Relaxed structures: amorphous Al0.7Dy0.3O1.5 on GaN

The learned potential PET-MAD made the insulator by melting and quenching. DFT then relaxed each cell, the stacks only partly.

A periodic stack with two interfaces, and hydrogen caps where the channel is cut (Al35Dy15Ga120H18N120O84), relaxed in r2SCAN:
392
Lattice="9.5674 5.5237 0 -9.5674 5.5237 0 0 0 46.5973" pbc="T T T"
Ga -3.145 5.59 0.021
Ga -4.737 2.77 0.076
Ga -1.579 8.327 0.055
Ga 1.63 8.319 0.106
Ga 0.001 11.044 0.054
Ga -6.347 5.574 0.169
N 0.022 1.882 0.529
N 4.811 4.629 0.497
N -4.73 4.619 0.636
N 1.614 4.609 0.607
N 0.025 7.384 0.61
N -3.135 1.868 0.653
N 3.218 1.915 0.658
N -7.964 4.626 0.729
N -1.569 4.641 0.674
N 7.973 4.636 0.694
N -3.17 7.413 0.684
N 3.223 7.374 0.668
Ga 0.007 1.855 2.545
Ga 4.787 4.601 2.532
Ga -3.175 1.842 2.599
Ga 3.191 1.868 2.59
Ga -7.977 4.605 2.642
Ga -4.77 4.605 2.604
Ga -1.591 4.607 2.599
Ga 1.597 4.599 2.56
Ga 7.97 4.608 2.617
Ga -3.194 7.373 2.602
Ga -0.001 7.361 2.588
Ga 3.194 7.36 2.611
N 0 0 3.237
N -4.784 2.762 3.237
N -1.595 2.762 3.237
N 1.595 2.762 3.237
N 4.784 2.762 3.237
N -6.378 5.524 3.237
N -3.189 5.524 3.237
N 0 5.524 3.237
N 3.189 5.524 3.237
N 6.378 5.524 3.237
N -1.595 8.286 3.237
N 1.595 8.286 3.237
Ga 0 0 5.194
Ga -4.784 2.762 5.194
Ga -1.595 2.762 5.194
Ga 1.595 2.762 5.194
Ga 4.784 2.762 5.194
Ga -6.378 5.524 5.194
Ga -3.189 5.524 5.194
Ga 0 5.524 5.194
Ga 3.189 5.524 5.194
Ga 6.378 5.524 5.194
Ga -1.595 8.286 5.194
Ga 1.595 8.286 5.194
N -3.189 1.841 5.834
N 0 1.841 5.834
N 3.189 1.841 5.834
N -7.973 4.603 5.834
N -4.784 4.603 5.834
N -1.595 4.603 5.834
N 1.595 4.603 5.834
N 4.784 4.603 5.834
N 7.973 4.603 5.834
N -3.189 7.365 5.834
N 0 7.365 5.834
N 3.189 7.365 5.834
Ga -3.189 1.841 7.791
Ga 0 1.841 7.791
Ga 3.189 1.841 7.791
Ga -7.973 4.603 7.791
Ga -4.784 4.603 7.791
Ga -1.595 4.603 7.791
Ga 1.595 4.603 7.791
Ga 4.784 4.603 7.791
Ga 7.973 4.603 7.791
Ga -3.189 7.365 7.791
Ga 0 7.365 7.791
Ga 3.189 7.365 7.791
N 0 0 8.432
N -4.784 2.762 8.432
N -1.595 2.762 8.432
N 1.595 2.762 8.432
N 4.784 2.762 8.432
N -6.378 5.524 8.432
N -3.189 5.524 8.432
N 0 5.524 8.432
N 3.189 5.524 8.432
N 6.378 5.524 8.432
N -1.595 8.286 8.432
N 1.595 8.286 8.432
Ga 0 0 10.389
Ga -4.784 2.762 10.389
Ga -1.595 2.762 10.389
Ga 1.595 2.762 10.389
Ga 4.784 2.762 10.389
Ga -6.378 5.524 10.389
Ga -3.189 5.524 10.389
Ga 0 5.524 10.389
Ga 3.189 5.524 10.389
Ga 6.378 5.524 10.389
Ga -1.595 8.286 10.389
Ga 1.595 8.286 10.389
N -3.189 1.841 11.029
N 0 1.841 11.029
N 3.189 1.841 11.029
N -7.973 4.603 11.029
N -4.784 4.603 11.029
N -1.595 4.603 11.029
N 1.595 4.603 11.029
N 4.784 4.603 11.029
N 7.973 4.603 11.029
N -3.189 7.365 11.029
N 0 7.365 11.029
N 3.189 7.365 11.029
H -3.189 1.841 12.049
H 0 1.841 12.049
H 3.189 1.841 12.049
H -7.973 4.603 12.049
H -1.595 4.603 12.049
H 4.784 4.603 12.049
H -3.189 7.365 12.049
H 0 7.365 12.049
H 3.189 7.365 12.049
H -3.189 1.841 16.009
H 0 1.841 16.009
H 3.189 1.841 16.009
H -7.973 4.603 16.009
H -1.595 4.603 16.009
H 4.784 4.603 16.009
H -3.189 7.365 16.009
H 0 7.365 16.009
H 3.189 7.365 16.009
N -3.189 1.841 17.029
N 0 1.841 17.029
N 3.189 1.841 17.029
N -7.973 4.603 17.029
N -4.784 4.603 17.029
N -1.595 4.603 17.029
N 1.595 4.603 17.029
N 4.784 4.603 17.029
N 7.973 4.603 17.029
N -3.189 7.365 17.029
N 0 7.365 17.029
N 3.189 7.365 17.029
Ga 0 0 17.669
Ga -4.784 2.762 17.669
Ga -1.595 2.762 17.669
Ga 1.595 2.762 17.669
Ga 4.784 2.762 17.669
Ga -6.378 5.524 17.669
Ga -3.189 5.524 17.669
Ga 0 5.524 17.669
Ga 3.189 5.524 17.669
Ga 6.378 5.524 17.669
Ga -1.595 8.286 17.669
Ga 1.595 8.286 17.669
N 0 0 19.626
N -4.784 2.762 19.626
N -1.595 2.762 19.626
N 1.595 2.762 19.626
N 4.784 2.762 19.626
N -6.378 5.524 19.626
N -3.189 5.524 19.626
N 0 5.524 19.626
N 3.189 5.524 19.626
N 6.378 5.524 19.626
N -1.595 8.286 19.626
N 1.595 8.286 19.626
Ga -3.189 1.841 20.266
Ga 0 1.841 20.266
Ga 3.189 1.841 20.266
Ga -7.973 4.603 20.266
Ga -4.784 4.603 20.266
Ga -1.595 4.603 20.266
Ga 1.595 4.603 20.266
Ga 4.784 4.603 20.266
Ga 7.973 4.603 20.266
Ga -3.189 7.365 20.266
Ga 0 7.365 20.266
Ga 3.189 7.365 20.266
N -3.189 1.841 22.223
N 0 1.841 22.223
N 3.189 1.841 22.223
N -7.973 4.603 22.223
N -4.784 4.603 22.223
N -1.595 4.603 22.223
N 1.595 4.603 22.223
N 4.784 4.603 22.223
N 7.973 4.603 22.223
N -3.189 7.365 22.223
N 0 7.365 22.223
N 3.189 7.365 22.223
Ga 0 0 22.863
Ga -4.784 2.762 22.863
Ga -1.595 2.762 22.863
Ga 1.595 2.762 22.863
Ga 4.784 2.762 22.863
Ga -6.378 5.524 22.863
Ga -3.189 5.524 22.863
Ga 0 5.524 22.863
Ga 3.189 5.524 22.863
Ga 6.378 5.524 22.863
Ga -1.595 8.286 22.863
Ga 1.595 8.286 22.863
N 0 0 24.82
N -4.784 2.762 24.82
N -1.595 2.762 24.82
N 1.595 2.762 24.82
N 4.784 2.762 24.82
N -6.378 5.524 24.82
N -3.189 5.524 24.82
N 0 5.524 24.82
N 3.189 5.524 24.82
N 6.378 5.524 24.82
N -1.595 8.286 24.82
N 1.595 8.286 24.82
Ga -3.19 1.859 25.413
Ga -1.576 10.114 25.447
Ga -0.002 1.833 25.457
Ga 3.189 1.845 25.463
Ga -4.772 4.607 25.471
Ga -1.604 4.603 25.494
Ga 1.568 4.592 25.482
Ga 4.752 4.595 25.453
Ga -3.189 7.367 25.483
Ga 0.005 7.355 25.525
Ga 3.185 7.367 25.489
Ga 1.593 10.113 25.471
N 6.361 7.345 27.343
N -0.019 1.774 27.373
N 3.194 1.843 27.403
N 1.494 4.534 27.421
N -4.76 4.596 27.416
N -1.665 4.565 27.432
N 3.188 7.343 27.44
N -3.202 7.398 27.42
N -1.613 10.103 27.439
N 1.579 10.075 27.398
N 4.706 4.615 27.46
N -0.006 7.327 27.511
Ga 6.346 5.517 27.736
Ga 1.552 2.68 28.034
Ga -6.374 5.492 27.96
Ga 4.799 8.269 28.044
Ga -1.591 2.704 28.055
Ga 4.761 2.756 28.098
Ga 3.043 5.507 28.085
Ga -3.203 5.564 28.124
Ga -1.604 8.265 28.129
Ga -0.01 11.011 28.085
Ga -0.094 5.461 28.176
Ga 1.619 8.258 28.164
O -1.637 2.228 29.783
O -4.491 2.767 29.846
O -6.413 5.531 29.775
O 2.426 5.461 29.819
O 1.445 2.34 29.868
O 4.979 2.975 29.92
O -3.135 6.004 29.937
O 0.273 10.756 29.896
O -0.484 5.134 29.962
O 1.791 8.138 30.005
O -1.61 8.394 29.987
Al -7.908 6.193 30.465
Al -3.011 2.392 30.772
Al -3.099 7.732 30.798
Al 2.646 6.827 31.057
Dy 1.176 4.155 31.156
Al -1.842 5.266 31.159
Dy 0.132 8.967 31.272
Al 4.387 3.92 31.402
Dy -5.341 4.412 31.367
O 4.09 5.646 31.632
O -2.993 3.958 31.662
O 2.974 3.126 32.084
O 5.979 3.494 32.063
O -7.682 5.586 32.087
O 1.184 6.486 32.094
O -2.256 6.743 32.142
O 3.524 8.004 32.071
O 6.505 6.888 32.201
O -0.664 4.58 32.561
O -4.88 6.221 32.553
Al 4.768 6.882 32.804
O -0.749 9.095 33.272
Dy -6.677 6.917 33.443
Al 0.374 5.752 33.466
Al -3.435 6.603 33.476
Dy -2.244 3.206 33.699
Dy 6.733 4.399 33.866
O -4.371 2.736 33.964
O 1.515 4.565 34.175
O -0.085 2.045 34.342
O 4.819 5.708 34.273
O -3.194 5.21 34.538
O -3.897 7.963 34.567
O -0.361 6.656 34.798
O -6.259 5.147 34.875
Al -0.225 8.551 34.881
Al 0.842 3.273 35.152
O 7.052 6.678 35.237
Al 5.256 7.295 35.413
O 0.124 10.514 35.392
O 1.56 8.473 35.509
Al -0.791 0.964 35.572
Al -4.607 4.898 35.587
O 2.392 2.543 35.733
Al -7.718 4.67 35.742
Dy 3.331 4.822 35.685
O -1.895 8.859 35.766
O -0.456 3.971 36.111
O 3.807 6.868 36.411
Al -3.683 7.895 36.386
O -4.208 3.412 36.457
Al -0.221 5.83 36.483
O -4.774 6.444 36.646
O 1.539 5.649 36.681
Al 1.95 7.363 36.904
O 4.818 3.667 37.032
Al -6.426 7.043 37.079
O -7.462 5.577 37.221
O -0.689 1.541 37.288
O -0.017 7.54 37.274
Al -1.28 8.725 37.404
Al -1.065 3.494 37.798
O -1.338 5.311 37.833
O -2.653 7.694 37.954
O 5.89 5.97 38.193
Dy 4.754 7.899 38.303
O -1.219 10.171 38.313
Al 7.553 6.396 38.411
O 2.484 8.043 38.413
Al 4.958 4.543 38.621
O 2.662 2.119 38.674
O -2.445 2.718 38.713
Dy 0.855 0.772 38.908
Al -1.858 6.49 38.98
O 3.399 5.105 39.096
O 0.071 3.37 39.189
Dy 2.092 3.752 39.993
O -1.313 0.773 40.059
O 5.724 3.885 40.124
O -0.893 7.453 40.194
O -5.304 3.087 40.278
O -2.338 5.421 40.365
O 0.882 10.034 40.364
Dy 2.057 8.053 40.48
Dy -1.593 9.623 40.543
Dy -1.387 2.787 40.815
O 0.897 1.794 41.221
Al -0.739 6.048 41.422
O 1.058 6.026 41.44
Al 5.089 3.413 41.701
Al -8.875 5.647 41.73
Al -3.446 5.826 41.698
Al -4.698 2.986 41.885
O -4.554 7.154 41.888
O 3.335 3.68 42.07
O -3.226 2.016 42.298
O -0.746 4.377 42.386
O -0.796 10.531 42.418
O -4.09 4.489 42.507
O 3.351 7.793 42.498
O -7.543 5.263 42.749
O -2.024 6.52 42.682
O -3.016 9.159 42.75
Dy 1.554 4.698 43.324
Dy -6.336 7.131 43.362
Al 7.918 4.584 43.89
Al -1.615 4.865 43.941
Al -2.974 7.582 43.92
Al -3.096 1.952 44.037
Al 3.264 7.481 44.172
Al -7.894 4.66 44.326
O 1.867 2.892 44.601
O -1.967 3.162 44.711
O -0.074 5.324 44.749
O 2.888 5.85 44.704
O 6.893 5.858 44.715
O -4.612 7.9 44.67
O -2.819 5.882 44.84
O 4.882 7.868 44.825
O 1.98 8.513 44.846
O -1.773 8.56 44.829
O 0.025 10.573 44.857
O -6.602 5.627 44.994
Ga 1.651 2.784 46.44
Ga 3.175 5.545 46.542
Ga -4.747 8.261 46.49
Ga -1.581 2.847 46.564
Ga 0.018 5.533 46.569
Ga 6.441 5.569 46.571

A periodic stack with two interfaces, and hydrogen caps where the channel is cut (Al35Dy15Ga120H18N120O84), relaxed in r2SCAN:
392
Lattice="9.5674 5.5237 0 -9.5674 5.5237 0 0 0 46.6658" pbc="T T T"
Ga -6.402 5.568 0.002
Ga 1.66 2.846 0.062
Ga 0.047 5.6 0.142
Ga 6.404 5.578 0.196
Ga -1.535 2.823 0.286
N 0.057 1.866 0.597
N -7.99 4.64 0.617
N -4.797 4.601 0.561
N 4.817 4.604 0.56
N -3.194 7.316 0.612
N 0.033 7.465 0.621
N -1.596 10.108 0.558
N -3.111 1.878 0.721
N 3.213 1.871 0.656
N -1.563 4.655 0.677
N 1.665 4.665 0.699
N 3.247 7.371 0.715
Ga -4.784 4.607 2.541
Ga -3.189 7.355 2.545
Ga 0.021 1.831 2.6
Ga -7.974 4.605 2.563
Ga -1.6 4.63 2.629
Ga 1.607 4.614 2.619
Ga 4.773 4.591 2.581
Ga -6.367 7.365 2.592
Ga 0.003 7.397 2.569
Ga 3.191 7.365 2.613
Ga -1.581 10.108 2.558
Ga -3.193 1.849 2.668
N 0 0 3.237
N -4.784 2.762 3.237
N -1.595 2.762 3.237
N 1.595 2.762 3.237
N 4.784 2.762 3.237
N -6.378 5.524 3.237
N -3.189 5.524 3.237
N 0 5.524 3.237
N 3.189 5.524 3.237
N 6.378 5.524 3.237
N -1.595 8.286 3.237
N 1.595 8.286 3.237
Ga 0 0 5.194
Ga -4.784 2.762 5.194
Ga -1.595 2.762 5.194
Ga 1.595 2.762 5.194
Ga 4.784 2.762 5.194
Ga -6.378 5.524 5.194
Ga -3.189 5.524 5.194
Ga 0 5.524 5.194
Ga 3.189 5.524 5.194
Ga 6.378 5.524 5.194
Ga -1.595 8.286 5.194
Ga 1.595 8.286 5.194
N -3.189 1.841 5.835
N 0 1.841 5.835
N 3.189 1.841 5.835
N -7.973 4.603 5.835
N -4.784 4.603 5.835
N -1.595 4.603 5.835
N 1.595 4.603 5.835
N 4.784 4.603 5.835
N 7.973 4.603 5.835
N -3.189 7.365 5.835
N 0 7.365 5.835
N 3.189 7.365 5.835
Ga -3.189 1.841 7.792
Ga 0 1.841 7.792
Ga 3.189 1.841 7.792
Ga -7.973 4.603 7.792
Ga -4.784 4.603 7.792
Ga -1.595 4.603 7.792
Ga 1.595 4.603 7.792
Ga 4.784 4.603 7.792
Ga 7.973 4.603 7.792
Ga -3.189 7.365 7.792
Ga 0 7.365 7.792
Ga 3.189 7.365 7.792
N 0 0 8.432
N -4.784 2.762 8.432
N -1.595 2.762 8.432
N 1.595 2.762 8.432
N 4.784 2.762 8.432
N -6.378 5.524 8.432
N -3.189 5.524 8.432
N 0 5.524 8.432
N 3.189 5.524 8.432
N 6.378 5.524 8.432
N -1.595 8.286 8.432
N 1.595 8.286 8.432
Ga 0 0 10.389
Ga -4.784 2.762 10.389
Ga -1.595 2.762 10.389
Ga 1.595 2.762 10.389
Ga 4.784 2.762 10.389
Ga -6.378 5.524 10.389
Ga -3.189 5.524 10.389
Ga 0 5.524 10.389
Ga 3.189 5.524 10.389
Ga 6.378 5.524 10.389
Ga -1.595 8.286 10.389
Ga 1.595 8.286 10.389
N -3.189 1.841 11.029
N 0 1.841 11.029
N 3.189 1.841 11.029
N -7.973 4.603 11.029
N -4.784 4.603 11.029
N -1.595 4.603 11.029
N 1.595 4.603 11.029
N 4.784 4.603 11.029
N 7.973 4.603 11.029
N -3.189 7.365 11.029
N 0 7.365 11.029
N 3.189 7.365 11.029
H -3.189 1.841 12.049
H 0 1.841 12.049
H 3.189 1.841 12.049
H -7.973 4.603 12.049
H -1.595 4.603 12.049
H 4.784 4.603 12.049
H -3.189 7.365 12.049
H 0 7.365 12.049
H 3.189 7.365 12.049
H -3.189 1.841 16.009
H 0 1.841 16.009
H 3.189 1.841 16.009
H -7.973 4.603 16.009
H -1.595 4.603 16.009
H 4.784 4.603 16.009
H -3.189 7.365 16.009
H 0 7.365 16.009
H 3.189 7.365 16.009
N -3.189 1.841 17.029
N 0 1.841 17.029
N 3.189 1.841 17.029
N -7.973 4.603 17.029
N -4.784 4.603 17.029
N -1.595 4.603 17.029
N 1.595 4.603 17.029
N 4.784 4.603 17.029
N 7.973 4.603 17.029
N -3.189 7.365 17.029
N 0 7.365 17.029
N 3.189 7.365 17.029
Ga 0 0 17.669
Ga -4.784 2.762 17.669
Ga -1.595 2.762 17.669
Ga 1.595 2.762 17.669
Ga 4.784 2.762 17.669
Ga -6.378 5.524 17.669
Ga -3.189 5.524 17.669
Ga 0 5.524 17.669
Ga 3.189 5.524 17.669
Ga 6.378 5.524 17.669
Ga -1.595 8.286 17.669
Ga 1.595 8.286 17.669
N 0 0 19.626
N -4.784 2.762 19.626
N -1.595 2.762 19.626
N 1.595 2.762 19.626
N 4.784 2.762 19.626
N -6.378 5.524 19.626
N -3.189 5.524 19.626
N 0 5.524 19.626
N 3.189 5.524 19.626
N 6.378 5.524 19.626
N -1.595 8.286 19.626
N 1.595 8.286 19.626
Ga -3.189 1.841 20.266
Ga 0 1.841 20.266
Ga 3.189 1.841 20.266
Ga -7.973 4.603 20.266
Ga -4.784 4.603 20.266
Ga -1.595 4.603 20.266
Ga 1.595 4.603 20.266
Ga 4.784 4.603 20.266
Ga 7.973 4.603 20.266
Ga -3.189 7.365 20.266
Ga 0 7.365 20.266
Ga 3.189 7.365 20.266
N -3.189 1.841 22.223
N 0 1.841 22.223
N 3.189 1.841 22.223
N -7.973 4.603 22.223
N -4.784 4.603 22.223
N -1.595 4.603 22.223
N 1.595 4.603 22.223
N 4.784 4.603 22.223
N 7.973 4.603 22.223
N -3.189 7.365 22.223
N 0 7.365 22.223
N 3.189 7.365 22.223
Ga 0 0 22.863
Ga -4.784 2.762 22.863
Ga -1.595 2.762 22.863
Ga 1.595 2.762 22.863
Ga 4.784 2.762 22.863
Ga -6.378 5.524 22.863
Ga -3.189 5.524 22.863
Ga 0 5.524 22.863
Ga 3.189 5.524 22.863
Ga 6.378 5.524 22.863
Ga -1.595 8.286 22.863
Ga 1.595 8.286 22.863
N 0 0 24.82
N -4.784 2.762 24.82
N -1.595 2.762 24.82
N 1.595 2.762 24.82
N 4.784 2.762 24.82
N -6.378 5.524 24.82
N -3.189 5.524 24.82
N 0 5.524 24.82
N 3.189 5.524 24.82
N 6.378 5.524 24.82
N -1.595 8.286 24.82
N 1.595 8.286 24.82
Ga -4.79 4.608 25.418
Ga 3.173 7.362 25.419
Ga -0.016 1.841 25.517
Ga 3.191 1.842 25.465
Ga -7.976 4.606 25.488
Ga -1.574 4.597 25.486
Ga 1.587 4.596 25.468
Ga 4.789 4.598 25.476
Ga 7.97 4.603 25.489
Ga -3.192 7.385 25.464
Ga -0.01 7.352 25.511
Ga 6.373 7.353 25.475
N -4.784 4.604 27.324
N 3.095 7.333 27.329
N 1.581 4.551 27.405
N 4.772 4.578 27.431
N 7.953 4.598 27.433
N -6.392 7.35 27.388
N 6.298 7.318 27.424
N -3.208 7.406 27.412
N -0.088 1.842 27.522
N -1.558 4.591 27.462
N -0.045 7.309 27.492
N 1.571 10.132 27.453
Ga -3.185 5.552 27.882
Ga 4.658 8.258 27.913
Ga 3.167 5.502 27.958
Ga 1.585 2.716 28.071
Ga 4.739 2.743 28.096
Ga -1.735 2.763 28.145
Ga -6.356 5.516 28.056
Ga 6.349 5.488 28.127
Ga 9.532 5.502 28.123
Ga -1.613 8.293 28.129
Ga 1.55 8.284 28.053
Ga 0.053 5.457 28.198
O -5.294 3.135 29.662
O -3.297 5.534 29.72
O 3.179 5.681 29.798
O 1.755 2.575 29.887
O -2.48 2.947 29.873
O -6.312 5.657 29.873
O 1.526 8.16 29.896
O 4.622 2.719 29.979
O 6.326 5.275 29.996
O -1.791 8.444 29.964
O -0.276 10.877 29.978
O 0.58 5.297 30.072
Al -3.886 3.981 30.215
Al 1.799 6.55 30.577
Al 7.774 4.532 30.811
Al -6.423 7.231 30.844
Al 1.089 3.738 31.246
Dy 4.466 4.745 31.189
Dy -3.271 7.12 31.156
Dy 2.814 9.416 31.272
Al 0.182 0.879 31.37
O -0.261 2.582 31.468
O 2.821 3.345 31.941
O -4.208 3.837 31.908
O -7.751 6.081 31.942
Dy -2.38 2.357 31.98
O 2.639 7.123 31.994
O 8.119 5.855 32.089
O -5.152 6.699 32.166
O -2.638 9.069 32.368
O 0.73 4.831 32.678
O -1.688 6.423 32.693
O 5.197 6.346 32.757
O 0.055 8.986 33.098
Al -1.387 8.048 33.281
Al -0.836 5.058 33.455
Al 3.564 6.96 33.48
O -2.06 3.781 33.768
Dy -6.548 7.178 33.815
O 0.983 2.635 34.027
Dy 6.632 5.253 34.014
Dy -4.328 4.369 34.084
O 3.517 8.605 34.117
Al 1.474 4.349 34.389
O 2.899 5.552 34.386
Al 0.346 9.937 34.509
O -8.027 5.692 34.801
O 8.61 5.673 34.784
O 5.38 3.716 34.928
Al 0.258 1.424 35.003
O -1.774 7.859 35.012
O -0.088 5.028 35.097
O -5.432 5.842 35.121
O 2.81 3.431 35.628
Al 4.076 4.855 35.613
O 5.154 6.304 35.596
O 0.68 8.923 35.893
O -3.867 3.436 36.048
Al -3.281 8.17 36.021
Dy -1.677 3.899 36.29
Dy -6.803 4.489 36.396
O -0.149 2.262 36.464
Al -0.708 8.147 36.554
Al 4.882 7.585 36.831
O -2.488 6.025 37.022
O -4.584 7.642 37.143
O -2.153 9.044 37.11
Al 3.447 3.063 37.27
O 4.259 4.617 37.429
O 3.134 7.858 37.606
O -8.317 5.501 37.706
Al 0.746 1.657 37.849
O -0.027 7.133 37.934
O -5.378 5.075 38.067
Al -4.026 6.264 38.093
O 5.926 7.24 38.199
O 2.194 2.561 38.355
Dy 6.293 5.031 38.418
Al -1.333 5.964 38.434
O -1.047 4.229 38.491
Al 1.713 7.369 38.73
O -0.588 1.476 39.011
O -2.708 6.207 39.496
Al -6.029 5.348 39.688
Dy 0.172 10.534 39.666
Al -1.04 2.994 39.802
O 1.84 6.014 39.807
O -5.062 6.943 39.823
O -1.813 9.518 39.852
O 1.471 8.662 40.012
Dy 5.245 7.823 40.174
O 5.473 5.639 40.253
O -7.499 5.907 40.392
Dy 2.629 2.47 40.671
O -4.791 4.533 40.674
O 0.419 3.2 40.775
Al -3.848 6.046 40.826
O -2.443 2.93 40.884
Al 2.159 5.634 41.445
O 3.451 4.476 41.642
Al -1.729 9.304 41.595
Al 5.076 5.116 41.832
Al 1.164 8.374 41.784
O 8.75 5.294 41.876
O -0.56 7.976 42.055
O 6.181 3.793 42.408
O -3.199 6.534 42.364
O 2.311 7.149 42.407
Al 0.215 3.221 42.492
O -5.72 7.454 42.517
O 5.032 6.71 42.597
O 1.093 4.808 42.678
O 1.467 9.867 42.77
O 1.197 1.756 42.937
Al -9.253 5.679 43.127
O -5.423 3.556 43.199
Al -4.098 7.843 43.2
Dy -3.284 3.168 43.326
O -1.174 3.644 43.381
Dy -1.306 6.136 43.544
Al 3.735 7.321 43.788
Al -6.782 4.295 43.901
Al 2.86 1.928 43.968
Al 1.692 4.899 44.322
O -2.98 4.978 44.771
O 9.318 5.637 44.763
O -6.706 5.827 44.803
O 3.142 5.774 44.759
O -1.923 7.791 44.762
O -4.96 8.009 44.77
O 1.974 3.224 44.913
O 0.301 5.659 45.023
O 5.207 7.549 45.011
O 2.454 8.457 44.975
Ga -0.001 0.002 46.521
Ga -3.183 5.495 46.487
Ga -1.626 8.229 46.485
Ga 3.25 5.604 46.643
Ga -4.743 8.241 46.576
Ga 1.692 8.31 46.644
Ga 4.81 8.265 46.632
